Relaxed structures: P-1 HfZrO4(001) [baddeleyite (001)] on Fd-3m Si(110)

3 cells of HfZrO4(001) on 4 of Si(110), with [010] along [001]; the film is strained by +4.6% and +0.0% in the plane and −2.2% along its normal. The learned potential PET-MAD placed the film on the substrate, for up to three pairs of terminations. DFT then relaxed up to 6 Å on each side of the interface, with the rest of the substrate held and the rest of the film rigid, and the same atoms of each slab alone.

The interface (8 H, 24 Hf, 96 O, 96 Si and 24 Zr atoms), relaxed in r2SCAN+rVV10:
248
Lattice="0 5.431 0 -15.3612 0 0 0 0 57.6" pbc="T T F"
H -15.353 2.223 6.949
H -11.513 2.223 6.949
H -7.673 2.223 6.949
H -3.832 2.223 6.949
H -13.43 4.58 6.949
H -9.589 4.58 6.949
H -5.749 4.58 6.949
H -1.909 4.58 6.949
Si -13.434 0.02 8.165
Si -9.593 0.02 8.165
Si -5.753 0.02 8.165
Si -1.913 0.02 8.165
Si -15.353 1.355 8.166
Si -11.513 1.355 8.166
Si -7.672 1.355 8.166
Si -3.832 1.355 8.166
Si -15.355 2.723 10.065
Si -11.515 2.723 10.065
Si -7.675 2.723 10.065
Si -3.834 2.723 10.065
Si -13.434 4.077 10.064
Si -9.594 4.077 10.064
Si -5.754 4.077 10.064
Si -1.913 4.077 10.064
Si -13.439 0.004 11.979
Si -9.598 0.004 11.979
Si -5.758 0.004 11.979
Si -1.918 0.004 11.979
Si -15.357 1.359 11.978
Si -11.517 1.359 11.978
Si -7.677 1.359 11.978
Si -3.836 1.359 11.978
Si -11.521 2.716 13.893
Si -7.681 2.716 13.893
Si -3.84 2.716 13.893
Si 0 2.716 13.893
Si -13.441 4.073 13.893
Si -9.601 4.073 13.893
Si -5.76 4.073 13.893
Si -1.92 4.073 13.893
Si -13.441 0 15.813
Si -9.601 0 15.813
Si -5.76 0 15.813
Si -1.92 0 15.813
Si -11.521 1.358 15.813
Si -7.681 1.358 15.813
Si -3.84 1.358 15.813
Si 0 1.358 15.813
Si -11.521 2.716 17.733
Si -7.681 2.716 17.733
Si -3.84 2.716 17.733
Si 0 2.716 17.733
Si -13.441 4.073 17.733
Si -9.601 4.073 17.733
Si -5.76 4.073 17.733
Si -1.92 4.073 17.733
Si -13.441 0 19.653
Si -9.601 0 19.653
Si -5.76 0 19.653
Si -1.92 0 19.653
Si -11.521 1.358 19.653
Si -7.681 1.358 19.653
Si -3.84 1.358 19.653
Si 0 1.358 19.653
Si -11.521 2.716 21.573
Si -7.681 2.716 21.573
Si -3.84 2.716 21.573
Si 0 2.716 21.573
Si -13.441 4.073 21.573
Si -9.601 4.073 21.573
Si -5.76 4.073 21.573
Si -1.92 4.073 21.573
Si -13.441 0 23.493
Si -9.601 0 23.493
Si -5.76 0 23.493
Si -1.92 0 23.493
Si -11.521 1.358 23.493
Si -7.681 1.358 23.493
Si -3.84 1.358 23.493
Si 0 1.358 23.493
Si -11.506 2.699 25.417
Si -7.693 2.673 25.447
Si -3.844 2.733 25.423
Si 0.001 2.729 25.433
Si -13.438 4.045 25.381
Si -5.776 4.049 25.385
Si -9.589 4.051 25.395
Si -1.918 4.107 25.437
Si -1.912 0.145 27.303
Si -11.493 1.291 27.3
Si -9.603 5.332 27.343
Si -13.431 5.427 27.264
Si -5.781 5.408 27.274
Si -7.708 1.292 27.374
Si -15.299 1.431 27.419
Si -3.902 1.399 27.359
Si -13.051 4.056 29.121
Si -2.009 4.178 29.13
Si -9.605 3.898 29.187
Si -5.968 4.1 29.186
Si -3.877 2.776 29.27
Si -0.009 2.91 29.318
Si -11.427 2.364 29.358
Si -7.685 2.508 29.364
O -6.363 5.164 30.382
O -12.724 4.955 30.536
O -2.156 5.02 30.574
O -0.104 2.208 30.885
Zr -13.809 3.544 31.677
Zr -8.956 3.553 31.783
Zr -3.797 3.618 31.828
Hf -11.499 0.814 31.891
Hf -1.283 0.763 31.996
Hf -6.375 0.885 31.994
O -4.524 0.06 32.229
O -10.712 2.763 32.246
O -5.526 2.782 32.173
O -15.038 4.998 32.192
O -9.733 5.43 32.153
O -13.133 1.877 32.739
O -2.727 2.082 32.828
O -7.982 1.98 32.912
O -7.488 4.68 32.999
O -12.603 4.621 33.07
O -2.311 4.71 33.157
O -0.393 1.567 33.748
Hf -14.008 0.424 34.115
Hf -8.949 0.466 34.129
O -10.904 1.151 34.111
O -5.764 1.225 34.149
Hf -3.887 0.473 34.162
Zr -11.663 3.03 34.356
Zr -6.641 3.096 34.373
Zr -1.552 3.165 34.47
O -9.952 4.092 34.604
O -4.834 4.109 34.608
O -15.2 4.261 34.699
O -13.372 1.986 35.387
O -8.251 1.978 35.45
O -3.099 1.99 35.424
O -12.903 4.831 35.638
O -7.758 4.818 35.616
O -2.65 4.844 35.659
O -11.066 2.554 36.395
O -5.946 2.554 36.395
O -0.825 2.554 36.395
Zr -14.43 3.642 36.603
Zr -9.31 3.642 36.603
Zr -4.189 3.642 36.603
Hf -12.21 0.913 37.011
Hf -7.09 0.913 37.011
Hf -1.969 0.913 37.011
O -10.443 5.29 37.219
O -5.322 5.29 37.219
O -0.202 5.29 37.219
O -13.76 2.077 37.982
O -8.639 2.077 37.982
O -3.519 2.077 37.982
O -13.295 4.717 38.182
O -8.175 4.717 38.182
O -3.054 4.717 38.182
O -11.491 1.509 38.942
O -6.37 1.509 38.942
O -1.25 1.509 38.942
Hf -14.844 0.454 39.151
Hf -9.724 0.454 39.151
Hf -4.603 0.454 39.151
Zr -12.624 3.156 39.561
Zr -7.503 3.156 39.561
Zr -2.383 3.156 39.561
O -10.868 4.244 39.767
O -5.748 4.244 39.767
O -0.627 4.244 39.767
O -14.193 1.979 40.536
O -9.073 1.979 40.536
O -3.952 1.979 40.536
O -13.728 4.837 40.739
O -8.607 4.837 40.739
O -3.487 4.837 40.739
O -11.929 2.566 41.505
O -6.808 2.566 41.505
O -1.688 2.566 41.505
Zr -15.293 3.654 41.712
Zr -10.173 3.654 41.712
Zr -5.052 3.654 41.712
Hf -13.073 0.925 42.121
Hf -7.953 0.925 42.121
Hf -2.832 0.925 42.121
O -11.305 5.302 42.329
O -6.185 5.302 42.329
O -1.065 5.302 42.329
O -14.623 2.088 43.092
O -9.502 2.088 43.092
O -4.382 2.088 43.092
O -14.158 4.728 43.292
O -9.037 4.728 43.292
O -3.917 4.728 43.292
O -12.353 1.52 44.052
O -7.233 1.52 44.052
O -2.113 1.52 44.052
Hf -10.587 0.465 44.261
Hf -5.466 0.465 44.261
Hf -0.346 0.465 44.261
Zr -13.486 3.168 44.67
Zr -8.366 3.168 44.67
Zr -3.246 3.168 44.67
O -11.731 4.256 44.876
O -6.611 4.256 44.876
O -1.49 4.256 44.876
O -15.033 1.974 45.612
O -9.912 1.974 45.612
O -4.792 1.974 45.612
O -14.604 4.841 45.923
O -9.484 4.841 45.923
O -4.363 4.841 45.923
O -12.768 2.562 46.575
O -7.648 2.562 46.575
O -2.528 2.562 46.575
Zr -11.062 3.707 46.868
Zr -5.941 3.707 46.868
Zr -0.821 3.707 46.868
Hf -13.937 0.984 47.221
Hf -8.817 0.984 47.221
Hf -3.696 0.984 47.221
O -12.204 5.289 47.514
O -7.083 5.289 47.514
O -1.963 5.289 47.514
O -10.278 2.193 48.117
O -5.158 2.193 48.117
O -0.037 2.193 48.117
O -15.07 4.771 48.646
O -9.95 4.771 48.646
O -4.829 4.771 48.646
O -13.074 1.704 49.083
O -7.953 1.704 49.083
O -2.833 1.704 49.083
Hf -11.535 0.469 49.507
Hf -6.415 0.469 49.507
Hf -1.294 0.469 49.507
Zr -14.299 3.1 49.761
Zr -9.178 3.1 49.761
Zr -4.058 3.1 49.761
O -12.664 4.429 50.246
O -7.544 4.429 50.246
O -2.423 4.429 50.246
O -10.404 1.791 50.65
O -5.284 1.791 50.65
O -0.163 1.791 50.65

The strained slab of P-1 HfZrO4(001) [baddeleyite (001)] alone (24 Hf, 96 O and 24 Zr atoms), relaxed in r2SCAN+rVV10:
144
Lattice="0 5.431 0 -15.3612 0 0 0 0 33.6" pbc="T T F"
O -12.397 5.015 6.792
O -7.276 5.015 6.792
O -2.156 5.015 6.792
O -15.272 2.374 7.224
O -10.151 2.374 7.224
O -5.031 2.374 7.224
Zr -13.615 3.701 7.673
Zr -8.494 3.701 7.673
Zr -3.374 3.701 7.673
Hf -11.269 0.895 7.942
Hf -6.149 0.895 7.943
Hf -1.029 0.895 7.943
O -14.847 5.093 8.347
O -9.726 5.093 8.347
O -4.606 5.093 8.347
O -12.853 2.025 8.8
O -7.733 2.025 8.8
O -2.612 2.025 8.8
O -12.53 4.597 9.32
O -7.41 4.597 9.32
O -2.289 4.598 9.32
O -10.616 1.477 9.942
O -5.496 1.477 9.942
O -0.376 1.477 9.943
Hf -14.003 0.365 10.22
Hf -8.883 0.365 10.22
Hf -3.762 0.365 10.22
Zr -11.756 3.077 10.571
Zr -6.635 3.077 10.571
Zr -1.515 3.077 10.571
O -15.165 4.21 10.855
O -10.044 4.21 10.855
O -4.924 4.21 10.855
O -13.335 1.937 11.515
O -8.215 1.937 11.516
O -3.095 1.937 11.516
O -12.895 4.802 11.821
O -7.774 4.801 11.821
O -2.654 4.801 11.821
O -11.082 2.522 12.558
O -5.961 2.522 12.558
O -0.841 2.522 12.558
Zr -14.446 3.61 12.766
Zr -9.325 3.61 12.766
Zr -4.205 3.61 12.766
Hf -12.226 0.881 13.174
Hf -7.105 0.881 13.174
Hf -1.985 0.881 13.174
O -10.458 5.258 13.382
O -5.338 5.258 13.382
O -0.217 5.258 13.382
O -13.775 2.044 14.145
O -8.655 2.044 14.145
O -3.535 2.044 14.145
O -13.31 4.684 14.345
O -8.19 4.684 14.345
O -3.07 4.684 14.345
O -11.506 1.476 15.105
O -6.386 1.476 15.105
O -1.265 1.476 15.105
Hf -14.86 0.421 15.314
Hf -9.739 0.421 15.314
Hf -4.619 0.421 15.314
Zr -12.639 3.124 15.723
Zr -7.519 3.124 15.723
Zr -2.398 3.124 15.723
O -10.884 4.212 15.929
O -5.763 4.212 15.929
O -0.643 4.212 15.929
O -14.209 1.947 16.699
O -9.088 1.947 16.699
O -3.968 1.947 16.699
O -13.743 4.804 16.902
O -8.623 4.804 16.902
O -3.503 4.804 16.902
O -11.944 2.533 17.668
O -6.824 2.533 17.668
O -1.704 2.533 17.668
Zr -15.309 3.621 17.875
Zr -10.188 3.621 17.875
Zr -5.068 3.621 17.875
Hf -13.089 0.892 18.284
Hf -7.968 0.892 18.284
Hf -2.848 0.892 18.284
O -11.321 5.27 18.492
O -6.201 5.27 18.492
O -1.08 5.27 18.492
O -14.638 2.056 19.255
O -9.518 2.056 19.255
O -4.397 2.056 19.255
O -14.173 4.696 19.455
O -9.053 4.696 19.455
O -3.933 4.696 19.455
O -12.369 1.488 20.215
O -7.249 1.488 20.215
O -2.128 1.488 20.215
Hf -10.602 0.433 20.424
Hf -5.482 0.433 20.424
Hf -0.361 0.433 20.424
Zr -13.502 3.135 20.833
Zr -8.382 3.135 20.833
Zr -3.261 3.135 20.833
O -11.747 4.224 21.039
O -6.626 4.224 21.039
O -1.506 4.224 21.039
O -15.048 1.942 21.774
O -9.928 1.942 21.774
O -4.808 1.942 21.774
O -14.62 4.809 22.086
O -9.499 4.809 22.086
O -4.379 4.809 22.086
O -12.784 2.529 22.738
O -7.664 2.529 22.738
O -2.543 2.529 22.738
Zr -11.077 3.675 23.031
Zr -5.957 3.675 23.031
Zr -0.837 3.675 23.031
Hf -13.953 0.951 23.384
Hf -8.832 0.951 23.384
Hf -3.712 0.951 23.384
O -12.22 5.257 23.677
O -7.099 5.257 23.677
O -1.979 5.257 23.677
O -10.294 2.161 24.28
O -5.173 2.161 24.28
O -0.053 2.161 24.28
O -15.085 4.739 24.809
O -9.965 4.739 24.809
O -4.845 4.739 24.809
O -13.089 1.672 25.245
O -7.969 1.672 25.245
O -2.848 1.672 25.245
Hf -11.551 0.437 25.67
Hf -6.43 0.437 25.67
Hf -1.31 0.437 25.67
Zr -14.314 3.068 25.923
Zr -9.194 3.068 25.923
Zr -4.074 3.068 25.923
O -12.68 4.397 26.409
O -7.559 4.397 26.409
O -2.439 4.397 26.409
O -10.419 1.759 26.813
O -5.299 1.759 26.813
O -0.179 1.759 26.813

The interface (8 H, 24 Hf, 96 O, 96 Si and 24 Zr atoms), relaxed in r2SCAN+rVV10:
248
Lattice="0 5.431 0 -15.3612 0 0 0 0 57.6" pbc="T T F"
H -15.353 2.223 6.96
H -11.513 2.223 6.96
H -7.673 2.223 6.96
H -3.832 2.223 6.96
H -13.43 4.58 6.96
H -9.589 4.58 6.96
H -5.749 4.58 6.96
H -1.909 4.58 6.96
Si -13.434 0.02 8.176
Si -9.593 0.02 8.176
Si -5.753 0.02 8.176
Si -1.913 0.02 8.176
Si -15.353 1.355 8.177
Si -11.513 1.355 8.177
Si -7.672 1.355 8.177
Si -3.832 1.355 8.177
Si -15.355 2.723 10.076
Si -11.515 2.723 10.076
Si -7.675 2.723 10.076
Si -3.834 2.723 10.076
Si -13.434 4.077 10.075
Si -9.594 4.077 10.075
Si -5.754 4.077 10.075
Si -1.913 4.077 10.075
Si -13.439 0.004 11.99
Si -9.598 0.004 11.99
Si -5.758 0.004 11.99
Si -1.918 0.004 11.99
Si -15.357 1.359 11.989
Si -11.517 1.359 11.989
Si -7.677 1.359 11.989
Si -3.836 1.359 11.989
Si -11.521 2.716 13.903
Si -7.681 2.716 13.903
Si -3.84 2.716 13.903
Si 0 2.716 13.903
Si -13.441 4.073 13.903
Si -9.601 4.073 13.903
Si -5.76 4.073 13.903
Si -1.92 4.073 13.903
Si -13.441 0 15.824
Si -9.601 0 15.824
Si -5.76 0 15.824
Si -1.92 0 15.824
Si -11.521 1.358 15.824
Si -7.681 1.358 15.824
Si -3.84 1.358 15.824
Si 0 1.358 15.824
Si -11.521 2.716 17.744
Si -7.681 2.716 17.744
Si -3.84 2.716 17.744
Si 0 2.716 17.744
Si -13.441 4.073 17.744
Si -9.601 4.073 17.744
Si -5.76 4.073 17.744
Si -1.92 4.073 17.744
Si -13.441 0 19.664
Si -9.601 0 19.664
Si -5.76 0 19.664
Si -1.92 0 19.664
Si -11.521 1.358 19.664
Si -7.681 1.358 19.664
Si -3.84 1.358 19.664
Si 0 1.358 19.664
Si -11.521 2.716 21.584
Si -7.681 2.716 21.584
Si -3.84 2.716 21.584
Si 0 2.716 21.584
Si -13.441 4.073 21.584
Si -9.601 4.073 21.584
Si -5.76 4.073 21.584
Si -1.92 4.073 21.584
Si -13.441 0 23.504
Si -9.601 0 23.504
Si -5.76 0 23.504
Si -1.92 0 23.504
Si -11.521 1.358 23.504
Si -7.681 1.358 23.504
Si -3.84 1.358 23.504
Si 0 1.358 23.504
Si -7.702 2.738 25.445
Si -3.834 2.725 25.407
Si -0.008 2.674 25.436
Si -13.441 4.043 25.418
Si -1.911 4.044 25.386
Si -9.612 4.108 25.447
Si -5.781 4.067 25.411
Si -11.517 2.703 25.46
Si -5.761 0.084 27.256
Si -3.793 1.295 27.252
Si -0.048 1.253 27.317
Si -1.949 5.29 27.341
Si -13.443 5.415 27.321
Si -9.58 0.081 27.362
Si -7.665 1.468 27.444
Si -11.554 1.411 27.451
Si -5.445 4.152 29.091
Si -3.928 2.438 29.245
Si -1.996 3.92 29.245
Si -13.725 4.033 29.19
Si -0.124 2.486 29.278
Si -9.678 4.145 29.267
Si -7.484 2.949 29.368
Si -11.565 2.711 29.465
O -4.801 4.953 30.438
O -14.159 4.979 30.537
O -9.633 5.194 30.593
O -7.247 2.249 30.927
Hf -5.487 1.129 31.498
Hf -0.482 1.026 31.655
Hf -10.941 1.102 31.759
Zr -3.144 3.751 31.777
O -2.239 1.927 31.862
Zr -8.414 3.981 31.947
Zr -13.496 3.755 32.083
O -6.801 5.102 32.143
O -11.727 4.702 32.209
O -1.454 4.778 32.221
O -12.709 1.819 32.256
O -4.856 2.699 32.691
O -9.906 2.609 32.755
O -15.123 2.586 32.866
O -4.352 0.094 32.973
O -9.463 0.034 33.123
O -14.58 5.404 33.098
O -7.583 3.146 33.731
O -2.667 3.378 34.002
Zr -5.782 4.271 34.015
Zr -11.027 4.225 34.149
Zr -0.78 4.22 34.131
O -12.907 3.441 34.167
Hf -13.789 1.54 34.38
Hf -8.683 1.528 34.432
Hf -3.529 1.588 34.367
O -1.822 0.54 34.639
O -11.996 0.559 34.635
O -6.98 0.438 34.669
O -10.242 2.664 35.389
O -5.165 2.678 35.356
O -0.038 2.655 35.421
O -14.924 5.312 35.624
O -9.791 5.288 35.636
O -4.68 5.313 35.581
O -13.093 2.111 36.368
O -7.973 2.111 36.368
O -2.852 2.111 36.368
Hf -11.326 1.056 36.576
Hf -6.206 1.056 36.576
Hf -1.085 1.056 36.576
Zr -14.226 3.758 36.986
Zr -9.105 3.758 36.986
Zr -3.985 3.758 36.986
O -12.47 4.846 37.192
O -7.35 4.846 37.192
O -2.23 4.846 37.192
O -10.675 2.581 37.961
O -5.554 2.581 37.961
O -0.434 2.581 37.961
O -15.33 0.008 38.165
O -10.21 0.008 38.165
O -5.089 0.008 38.165
O -13.531 3.168 38.93
O -8.411 3.168 38.93
O -3.29 3.168 38.93
Zr -11.775 4.256 39.138
Zr -6.655 4.256 39.138
Zr -1.534 4.256 39.138
Hf -14.675 1.527 39.546
Hf -9.555 1.527 39.546
Hf -4.435 1.527 39.546
O -12.908 0.473 39.754
O -7.787 0.473 39.754
O -2.667 0.473 39.754
O -11.104 2.691 40.517
O -5.984 2.691 40.517
O -0.864 2.691 40.517
O -10.64 5.33 40.718
O -5.519 5.33 40.718
O -0.399 5.33 40.718
O -13.956 2.122 41.477
O -8.835 2.122 41.477
O -3.715 2.122 41.477
Hf -12.189 1.067 41.686
Hf -7.069 1.067 41.686
Hf -1.948 1.067 41.686
Zr -15.089 3.77 42.096
Zr -9.968 3.77 42.096
Zr -4.848 3.77 42.096
O -13.333 4.858 42.301
O -8.213 4.858 42.301
O -3.092 4.858 42.301
O -11.538 2.593 43.071
O -6.417 2.593 43.071
O -1.297 2.593 43.071
O -11.073 0.019 43.274
O -5.952 0.019 43.274
O -0.832 0.019 43.274
O -14.394 3.18 44.04
O -9.274 3.18 44.04
O -4.153 3.18 44.04
Zr -12.638 4.268 44.248
Zr -7.518 4.268 44.248
Zr -2.397 4.268 44.248
Hf -10.418 1.539 44.656
Hf -5.297 1.539 44.656
Hf -0.177 1.539 44.656
O -13.771 0.485 44.864
O -8.65 0.485 44.864
O -3.53 0.485 44.864
O -11.938 2.739 45.586
O -6.818 2.739 45.586
O -1.698 2.739 45.586
O -11.506 5.363 45.905
O -6.386 5.363 45.905
O -1.266 5.363 45.905
O -14.772 2.175 46.543
O -9.652 2.175 46.543
O -4.531 2.175 46.543
Hf -13.072 1.05 46.845
Hf -7.952 1.05 46.845
Hf -2.831 1.05 46.845
Zr -10.804 3.756 47.188
Zr -5.683 3.756 47.188
Zr -0.563 3.756 47.188
O -14.222 4.923 47.5
O -9.101 4.923 47.5
O -3.981 4.923 47.5
O -12.284 2.552 48.083
O -7.163 2.552 48.083
O -2.043 2.552 48.083
O -12.01 0.037 48.647
O -6.889 0.037 48.647
O -1.769 0.037 48.647
O -15.093 3.052 49.066
O -9.973 3.052 49.066
O -4.852 3.052 49.066
Zr -13.585 4.327 49.541
Zr -8.465 4.327 49.541
Zr -3.344 4.327 49.541
Hf -11.222 1.674 49.721
Hf -6.102 1.674 49.721
Hf -0.981 1.674 49.721
O -14.757 0.356 50.251
O -9.637 0.356 50.251
O -4.516 0.356 50.251
O -12.439 2.967 50.635
O -7.319 2.967 50.635
O -2.198 2.967 50.635

The strained slab of P-1 HfZrO4(001) [baddeleyite (001)] alone (24 Hf, 96 O and 24 Zr atoms), relaxed in r2SCAN+rVV10:
144
Lattice="0 5.431 0 -15.3612 0 0 0 0 33.6" pbc="T T F"
O -14.459 5.015 6.782
O -9.339 5.015 6.782
O -4.218 5.015 6.782
O -12.159 2.193 7.212
O -7.038 2.193 7.212
O -1.917 2.193 7.211
Hf -10.544 0.869 7.701
Hf -5.423 0.869 7.701
Hf -0.303 0.869 7.701
Zr -13.322 3.667 7.897
Zr -8.202 3.667 7.896
Zr -3.081 3.667 7.896
O -11.796 4.927 8.347
O -6.675 4.927 8.347
O -1.555 4.928 8.347
O -14.895 2.519 8.789
O -9.774 2.519 8.789
O -4.653 2.519 8.788
O -14.607 0.005 9.329
O -9.487 0.005 9.329
O -4.367 0.005 9.329
O -12.694 3.096 9.943
O -7.574 3.096 9.942
O -2.453 3.095 9.942
Zr -10.981 4.236 10.233
Zr -5.86 4.237 10.233
Zr -0.74 4.236 10.233
Hf -13.834 1.514 10.578
Hf -8.714 1.514 10.578
Hf -3.593 1.514 10.577
O -12.127 0.405 10.864
O -7.007 0.405 10.864
O -1.886 0.405 10.864
O -10.284 2.635 11.517
O -5.163 2.636 11.517
O -0.043 2.636 11.518
O -14.965 5.263 11.826
O -9.844 5.263 11.827
O -4.724 5.263 11.827
O -13.136 2.084 12.552
O -8.016 2.084 12.552
O -2.895 2.084 12.552
Hf -11.369 1.029 12.761
Hf -6.249 1.029 12.761
Hf -1.129 1.029 12.761
Zr -14.269 3.731 13.171
Zr -9.149 3.731 13.171
Zr -4.028 3.731 13.171
O -12.514 4.82 13.376
O -7.393 4.82 13.376
O -2.273 4.82 13.376
O -10.718 2.554 14.146
O -5.598 2.554 14.146
O -0.477 2.554 14.146
O -10.253 5.412 14.349
O -5.133 5.412 14.349
O -0.012 5.412 14.349
O -13.574 3.141 15.115
O -8.454 3.141 15.115
O -3.334 3.141 15.115
Zr -11.818 4.229 15.322
Zr -6.698 4.229 15.322
Zr -1.578 4.229 15.322
Hf -14.719 1.5 15.731
Hf -9.598 1.5 15.731
Hf -4.478 1.5 15.731
O -12.951 0.447 15.939
O -7.831 0.447 15.939
O -2.71 0.447 15.939
O -11.148 2.664 16.702
O -6.027 2.664 16.702
O -0.907 2.664 16.702
O -10.683 5.304 16.902
O -5.563 5.304 16.902
O -0.442 5.304 16.902
O -13.999 2.096 17.662
O -8.879 2.096 17.662
O -3.758 2.096 17.662
Hf -12.232 1.041 17.871
Hf -7.112 1.041 17.871
Hf -1.991 1.041 17.871
Zr -15.132 3.743 18.28
Zr -10.012 3.743 18.28
Zr -4.891 3.743 18.28
O -13.377 4.831 18.486
O -8.256 4.831 18.486
O -3.136 4.831 18.486
O -11.581 2.566 19.255
O -6.461 2.566 19.255
O -1.34 2.566 19.255
O -11.116 5.424 19.459
O -5.995 5.424 19.459
O -0.875 5.424 19.459
O -14.437 3.153 20.225
O -9.317 3.153 20.225
O -4.196 3.153 20.225
Zr -12.681 4.241 20.432
Zr -7.561 4.241 20.432
Zr -2.44 4.241 20.432
Hf -10.461 1.512 20.841
Hf -5.341 1.512 20.841
Hf -0.22 1.512 20.841
O -13.814 0.458 21.049
O -8.693 0.458 21.049
O -3.573 0.458 21.049
O -11.982 2.713 21.77
O -6.861 2.713 21.77
O -1.741 2.713 21.77
O -11.55 5.336 22.09
O -6.429 5.336 22.09
O -1.309 5.336 22.09
O -14.815 2.148 22.728
O -9.695 2.148 22.728
O -4.575 2.148 22.728
Hf -13.116 1.023 23.029
Hf -7.995 1.023 23.029
Hf -2.875 1.023 23.029
Zr -10.847 3.729 23.373
Zr -5.726 3.729 23.373
Zr -0.606 3.729 23.373
O -14.265 4.896 23.685
O -9.145 4.896 23.685
O -4.024 4.896 23.685
O -12.327 2.526 24.267
O -7.207 2.526 24.267
O -2.086 2.526 24.267
O -12.053 0.011 24.832
O -6.933 0.011 24.832
O -1.812 0.011 24.832
O -15.136 3.026 25.251
O -10.016 3.026 25.251
O -4.896 3.026 25.251
Zr -13.628 4.3 25.726
Zr -8.508 4.3 25.726
Zr -3.388 4.3 25.726
Hf -11.265 1.647 25.906
Hf -6.145 1.647 25.906
Hf -1.025 1.647 25.906
O -14.8 0.33 26.436
O -9.68 0.33 26.436
O -4.56 0.33 26.436
O -12.482 2.94 26.82
O -7.362 2.94 26.82
O -2.241 2.94 26.82
